Relaxed structures: Im-3m Ta(110) on F-43m SiGe(110)

6 cells of Ta(110) on 2 of SiGe(110), with [1-1-1] along [001]; the film is strained by −3.1% and −3.1% in the plane and +3.4% along its normal. The learned potential PET-MAD placed the film on the substrate, for up to three pairs of terminations. DFT then relaxed up to 6 Å on each side of the interface, with the rest of the substrate held and the rest of the film rigid, and the same atoms of each slab alone.

The strained slab of Im-3m Ta(110) alone (Ta30), relaxed in r2SCAN+rVV10:
30
Lattice="0 5.5305 0 -7.8213 0 0 0 0 23.04" pbc="T T F"
Ta -6.153 0.322 6.826
Ta -0.941 1.24 6.826
Ta -3.547 2.164 6.826
Ta -6.154 3.087 6.827
Ta -0.941 4.005 6.826
Ta -3.547 4.929 6.826
Ta -2.243 0.32 9.156
Ta -4.85 1.242 9.156
Ta -7.458 2.163 9.156
Ta -2.243 3.085 9.156
Ta -4.85 4.007 9.156
Ta -7.458 4.928 9.156
Ta -6.154 0.319 11.522
Ta -0.939 1.241 11.522
Ta -3.546 2.163 11.522
Ta -6.154 3.085 11.522
Ta -0.939 4.006 11.522
Ta -3.546 4.928 11.522
Ta -2.243 0.321 13.95
Ta -4.85 1.243 13.95
Ta -7.457 2.164 13.95
Ta -2.243 3.086 13.95
Ta -4.85 4.008 13.95
Ta -7.457 4.93 13.95
Ta -6.153 0.318 16.242
Ta -0.939 1.24 16.242
Ta -3.546 2.162 16.242
Ta -6.153 3.083 16.242
Ta -0.939 4.005 16.242
Ta -3.546 4.927 16.242
